Relaxed structures: P63/mmc LaSeF(10-10) on Fm-3m CaTe(100)

5 cells of LaSeF(10-10) on 8 of CaTe(100), with [1-21-3] along [011]; the film is strained by −1.8% and −4.3% in the plane and +3.0% along its normal. The learned potential PET-MAD placed the film on the substrate, for up to three pairs of terminations. DFT then relaxed up to 6 Å on each side of the interface, with the rest of the substrate held and the rest of the film rigid, and the same atoms of each slab alone.

The interface (48 Ca, 50 F, 50 La, 50 Se and 48 Te atoms), relaxed in r2SCAN+rVV10:
246
Lattice="8.994 0 0 0 17.988 0 0 0 51.2" pbc="T T F"
Te 0.003 -0.001 6.642
Te 4.5 -0.001 6.642
Te 0.003 4.496 6.642
Te 4.5 4.496 6.642
Te 0.003 8.993 6.642
Te 4.5 8.993 6.642
Te 0.003 13.49 6.642
Te 4.5 13.49 6.642
Ca 2.253 2.248 6.806
Ca 6.75 2.248 6.806
Ca 2.253 6.745 6.806
Ca 6.75 6.745 6.806
Ca 2.253 11.242 6.806
Ca 6.75 11.242 6.806
Ca 2.253 15.739 6.806
Ca 6.75 15.739 6.806
Ca 0.007 0.003 9.847
Ca 4.504 0.003 9.847
Ca 0.007 4.5 9.847
Ca 4.504 4.5 9.847
Ca 0.007 8.997 9.847
Ca 4.504 8.997 9.847
Ca 0.007 13.494 9.847
Ca 4.504 13.494 9.847
Te 2.251 2.25 9.899
Te 6.748 2.25 9.899
Te 2.251 6.747 9.899
Te 6.748 6.747 9.899
Te 2.251 11.244 9.899
Te 6.748 11.244 9.899
Te 2.251 15.741 9.899
Te 6.748 15.741 9.899
Te 0 0 13.052
Te 4.497 0 13.052
Ca 2.248 2.248 13.052
Ca 6.745 2.248 13.052
Te 0 4.497 13.052
Te 4.497 4.497 13.052
Ca 2.248 6.745 13.052
Ca 6.745 6.745 13.052
Te 0 8.994 13.052
Te 4.497 8.994 13.052
Ca 2.248 11.242 13.052
Ca 6.745 11.242 13.052
Te 0 13.491 13.052
Te 4.497 13.491 13.052
Ca 2.248 15.739 13.052
Ca 6.745 15.739 13.052
Ca 0 0 16.232
Ca 4.497 0 16.232
Te 2.248 2.248 16.232
Te 6.745 2.248 16.232
Ca 0 4.497 16.232
Ca 4.497 4.497 16.232
Te 2.248 6.745 16.232
Te 6.745 6.745 16.232
Ca 0 8.994 16.232
Ca 4.497 8.994 16.232
Te 2.248 11.242 16.232
Te 6.745 11.242 16.232
Ca 0 13.491 16.232
Ca 4.497 13.491 16.232
Te 2.248 15.739 16.232
Te 6.745 15.739 16.232
Te 8.992 4.493 19.314
Te 4.459 8.985 19.323
Te 0.011 0.01 19.367
Ca 6.715 2.238 19.403
Ca 2.276 2.275 19.409
Te 4.495 4.523 19.388
Ca 2.241 6.727 19.404
Ca 6.739 6.76 19.422
Te 0.027 8.983 19.404
Ca 6.741 11.22 19.439
Te 4.523 13.512 19.43
Te 4.49 17.959 19.411
Ca 2.247 11.265 19.474
Te 8.971 13.497 19.457
Ca 2.24 15.727 19.488
Ca 6.766 15.753 19.461
Ca 0.129 0.198 22.441
Ca 8.833 4.497 22.375
Ca 4.462 8.908 22.394
Te 6.667 2.201 22.524
Ca 4.609 4.498 22.532
Ca 8.961 8.983 22.518
Ca 4.456 0.026 22.551
Te 2.358 2.4 22.613
Te 6.717 6.77 22.617
Te 6.71 11.086 22.578
Ca 4.456 13.457 22.568
Te 2.192 6.656 22.732
Te 2.263 11.2 22.725
Ca 0.023 13.452 22.691
Te 2.249 15.791 22.722
Te 6.808 15.914 22.996
F 0.178 1.06 24.533
F 8.795 4.252 24.477
F 4.075 8.85 24.593
F 5.083 12.864 24.624
F 8.33 13.378 24.705
La 1.15 3.214 25.86
La 4.638 10.757 25.88
La 6.591 14.134 25.947
La 2.986 7.119 25.953
La 8.217 17.757 26.115
Se 3.935 4.293 26.606
Se 0.277 6.127 27.037
Se 1.946 9.738 26.985
Se 5.509 16.916 26.951
Se 2.029 0.622 27.113
Se 7.412 2.491 27.114
Se 5.661 7.936 27.084
Se 7.352 11.447 27.109
Se 3.718 13.333 27.206
Se 0.219 15.149 27.156
La 6.533 5.228 28.209
La 4.7 1.619 28.279
F 1.226 3.396 28.322
La 8.311 8.784 28.299
F 4.635 10.611 28.33
La 1.069 12.413 28.314
La 2.896 15.99 28.347
F 2.983 6.966 28.361
F 6.479 14.22 28.384
F 8.245 17.812 28.465
F 5.517 3.481 29.469
La 0.224 1.64 29.638
La 1.983 5.226 29.613
F 7.414 6.978 29.554
La 3.818 8.809 29.621
F 0.205 10.596 29.563
La 5.567 12.395 29.617
F 1.942 14.211 29.616
F 3.843 17.807 29.569
La 7.38 15.986 29.67
Se 6.481 0.751 30.836
Se 2.912 2.525 30.835
Se 8.283 4.313 30.803
Se 4.702 6.107 30.833
Se 1.1 7.908 30.827
Se 6.496 9.698 30.832
Se 2.881 11.502 30.845
Se 8.277 13.293 30.852
Se 4.682 15.106 30.857
Se 1.103 16.918 30.859
La 5.591 3.416 32.045
La 7.39 7.014 32.045
La 0.195 10.611 32.045
La 1.994 14.209 32.045
La 3.792 17.806 32.045
F 0.192 1.618 32.109
F 1.991 5.215 32.109
F 3.79 8.813 32.109
F 5.589 12.411 32.109
F 7.387 16.008 32.109
F 4.69 1.619 33.327
F 6.489 5.216 33.327
F 8.287 8.814 33.327
F 1.092 12.411 33.327
F 2.891 16.009 33.327
La 1.094 3.416 33.389
La 2.893 7.014 33.389
La 4.692 10.611 33.389
La 6.49 14.209 33.389
La 8.289 17.806 33.389
Se 1.997 0.72 34.593
Se 7.392 2.516 34.596
Se 3.796 4.318 34.593
Se 0.196 6.114 34.596
Se 5.594 7.915 34.593
Se 1.995 9.711 34.596
Se 7.393 11.513 34.593
Se 3.794 13.309 34.596
Se 0.198 15.111 34.593
Se 5.593 16.907 34.596
La 4.692 1.617 35.799
La 6.491 5.215 35.799
La 8.289 8.812 35.799
La 1.094 12.41 35.799
La 2.893 16.008 35.799
F 1.092 3.417 35.862
F 2.89 7.014 35.862
F 4.689 10.612 35.862
F 6.488 14.209 35.862
F 8.287 17.807 35.862
La 0.195 1.617 37.143
F 5.589 3.417 37.08
La 1.993 5.215 37.143
F 7.388 7.015 37.08
La 3.792 8.812 37.143
F 0.193 10.613 37.08
La 5.591 12.41 37.143
F 1.992 14.21 37.08
La 7.39 16.008 37.143
F 3.79 17.808 37.08
Se 6.489 0.716 38.345
Se 2.893 2.517 38.342
Se 8.288 4.314 38.345
Se 4.692 6.115 38.342
Se 1.093 7.912 38.345
Se 6.491 9.713 38.342
Se 2.892 11.509 38.345
Se 8.29 13.31 38.342
Se 4.691 15.107 38.345
Se 1.094 16.908 38.342
F 0.194 1.615 39.595
La 5.589 3.419 39.557
F 1.993 5.213 39.595
La 7.388 7.017 39.557
F 3.792 8.811 39.595
La 0.193 10.614 39.557
F 5.59 12.408 39.595
La 1.992 14.212 39.557
F 7.389 16.006 39.595
La 3.791 17.81 39.557
F 4.688 1.621 40.834
F 6.486 5.218 40.834
F 8.285 8.816 40.834
F 1.09 12.414 40.834
F 2.889 16.011 40.834
La 1.09 3.416 40.892
La 2.889 7.014 40.892
La 4.688 10.612 40.892
La 6.486 14.209 40.892
La 8.285 17.807 40.892
Se 1.95 0.741 42.104
Se 7.424 2.499 42.103
Se 3.749 4.338 42.104
Se 0.229 6.096 42.103
Se 5.548 7.936 42.104
Se 2.027 9.694 42.103
Se 7.347 11.533 42.104
Se 3.826 13.292 42.103
Se 0.152 15.131 42.104
Se 5.625 16.889 42.103
La 4.683 1.612 43.25
La 6.482 5.21 43.25
La 8.28 8.807 43.25
La 1.085 12.405 43.25
La 2.884 16.003 43.25
F 5.58 3.409 44.541
F 7.379 7.007 44.541
F 0.184 10.604 44.541
F 1.983 14.202 44.541
F 3.782 17.8 44.541

The strained slab of P63/mmc LaSeF(10-10) alone (50 F, 50 La and 50 Se atoms), relaxed in r2SCAN+rVV10:
150
Lattice="8.994 0 0 0 17.988 0 0 0 33.6" pbc="T T F"
F 0.186 1.615 6.856
F 1.985 5.213 6.856
F 3.784 8.81 6.856
F 5.584 12.408 6.856
F 7.382 16.005 6.856
La 1.086 3.416 8.144
La 2.885 7.014 8.144
La 4.684 10.611 8.144
La 6.483 14.209 8.144
La 8.281 17.807 8.144
Se 2.032 0.697 9.266
Se 7.338 2.54 9.268
Se 3.831 4.295 9.267
Se 0.142 6.138 9.268
Se 5.63 7.892 9.268
Se 1.941 9.736 9.267
Se 7.428 11.489 9.268
Se 3.741 13.333 9.268
Se 0.234 15.087 9.267
Se 5.539 16.931 9.268
La 4.685 1.619 10.526
La 6.484 5.217 10.526
La 8.283 8.815 10.526
La 1.088 12.412 10.526
La 2.886 16.01 10.526
F 1.087 3.417 10.55
F 2.887 7.014 10.55
F 4.684 10.612 10.55
F 6.482 14.21 10.55
F 8.282 17.807 10.55
La 0.188 1.618 11.828
F 5.585 3.418 11.795
La 1.987 5.216 11.828
F 7.383 7.016 11.796
La 3.786 8.813 11.828
F 0.189 10.614 11.795
La 5.585 12.411 11.828
F 1.989 14.211 11.795
La 7.384 16.009 11.828
F 3.786 17.809 11.795
Se 6.485 0.719 13.039
Se 2.886 2.518 13.04
Se 8.284 4.316 13.04
Se 4.685 6.116 13.04
Se 1.088 7.914 13.04
Se 6.484 9.714 13.04
Se 2.887 11.512 13.04
Se 8.283 13.311 13.04
Se 4.686 15.109 13.039
Se 1.088 16.909 13.04
F 0.187 1.619 14.315
La 5.586 3.418 14.251
F 1.986 5.217 14.315
La 7.385 7.015 14.251
F 3.785 8.815 14.315
La 0.19 10.613 14.251
F 5.584 12.412 14.315
La 1.989 14.211 14.251
F 7.383 16.01 14.315
La 3.788 17.808 14.251
F 4.685 1.62 15.532
F 6.484 5.218 15.532
F 8.283 8.815 15.532
F 1.087 12.413 15.532
F 2.886 16.011 15.532
La 1.089 3.418 15.595
La 2.888 7.015 15.595
La 4.687 10.613 15.595
La 6.486 14.21 15.595
La 8.284 17.808 15.595
Se 1.992 0.722 16.799
Se 7.387 2.518 16.801
Se 3.791 4.319 16.799
Se 0.192 6.116 16.801
Se 5.59 7.917 16.799
Se 1.99 9.713 16.801
Se 7.388 11.515 16.799
Se 3.789 13.311 16.801
Se 0.193 15.112 16.799
Se 5.588 16.908 16.801
La 4.687 1.619 18.004
La 6.486 5.217 18.004
La 8.285 8.814 18.004
La 1.089 12.412 18.004
La 2.888 16.009 18.004
F 1.087 3.418 18.068
F 2.886 7.016 18.068
F 4.684 10.614 18.068
F 6.483 14.211 18.068
F 8.282 17.809 18.068
La 0.19 1.619 19.348
F 5.584 3.419 19.285
La 1.989 5.216 19.348
F 7.383 7.017 19.285
La 3.787 8.814 19.348
F 0.188 10.614 19.285
La 5.586 12.412 19.348
F 1.987 14.212 19.285
La 7.385 16.009 19.348
F 3.786 17.809 19.285
Se 2.888 2.519 20.547
Se 4.687 6.117 20.547
Se 6.486 9.714 20.547
Se 8.285 13.312 20.547
Se 1.09 16.909 20.547
Se 6.485 0.718 20.551
Se 8.283 4.316 20.551
Se 1.088 7.913 20.551
Se 2.887 11.511 20.551
Se 4.686 15.108 20.551
F 0.189 1.617 21.801
La 5.585 3.421 21.763
F 1.988 5.215 21.801
La 7.383 7.019 21.763
F 3.787 8.812 21.801
La 0.188 10.616 21.763
F 5.586 12.41 21.801
La 1.987 14.214 21.763
F 7.384 16.008 21.801
La 3.786 17.811 21.763
F 4.683 1.623 23.04
F 6.482 5.22 23.04
F 8.28 8.818 23.04
F 1.085 12.415 23.04
F 2.884 16.013 23.04
La 1.085 3.418 23.097
La 2.884 7.016 23.097
La 4.683 10.613 23.097
La 6.482 14.211 23.097
La 8.28 17.809 23.097
Se 1.946 0.742 24.309
Se 7.419 2.501 24.308
Se 3.744 4.34 24.309
Se 0.224 6.098 24.308
Se 5.543 7.937 24.309
Se 2.023 9.696 24.308
Se 7.342 11.535 24.309
Se 3.821 13.293 24.308
Se 0.147 15.133 24.309
Se 5.62 16.891 24.308
La 4.678 1.614 25.456
La 6.477 5.211 25.456
La 8.276 8.809 25.456
La 1.08 12.407 25.456
La 2.879 16.004 25.456
F 5.576 3.411 26.747
F 7.374 7.008 26.747
F 0.179 10.606 26.747
F 1.978 14.204 26.747
F 3.777 17.801 26.747
